Relaxed crystal structures

MnZnSb (P21/m), relaxed in r2SCAN:
{"group": "P2_1/m", "cell": {"a": 4.341, "b": 4.236, "c": 6.198, "beta": 91.81}, "sites": [["Mn", "2e", 0.2267, 0.25, 0.4996], ["Zn", "2e", 0.7368, 0.25, 0.2254], ["Sb", "2e", 0.7243, 0.25, 0.7881]]}

NaMnSb (P4/nmm), relaxed in r2SCAN:
{"group": "P4/nmm", "origin": 2, "cell": {"a": 4.447, "c": 7.478}, "sites": [["Na", "2c", 0.25, 0.25, 0.3474], ["Mn", "2a", 0.75, 0.25, 0], ["Sb", "2c", 0.25, 0.25, 0.779]]}

MnSnSb (Fmmm), relaxed in r2SCAN:
{"group": "Fmmm", "cell": {"a": 5.83, "b": 9.195, "c": 9.729}, "sites": [["Mn", "8f", 0.25, 0.25, 0.25], ["Sn", "8h", 0, 0.1648, 0], ["Sb", "8i", 0, 0, 0.3408]]}

FeNiSb (F-43m), relaxed in r2SCAN:
{"group": "F-43m", "cell": {"a": 5.825}, "sites": [["Fe", "4a", 0, 0, 0], ["Ni", "4c", 0.25, 0.25, 0.25], ["Sb", "4b", 0.5, 0.5, 0.5]]}

TiMnSb (P4/nmm), relaxed in r2SCAN:
{"group": "P4/nmm", "origin": 2, "cell": {"a": 4.052, "c": 6.768}, "sites": [["Ti", "2c", 0.25, 0.25, 0.3007], ["Mn", "2a", 0.75, 0.25, 0], ["Sb", "2c", 0.25, 0.25, 0.7212]]}

ZrFeSb (F-43m), relaxed in r2SCAN:
{"group": "F-43m", "cell": {"a": 6.174}, "sites": [["Zr", "4a", 0, 0, 0], ["Fe", "4c", 0.25, 0.25, 0.25], ["Sb", "4b", 0.5, 0.5, 0.5]]}
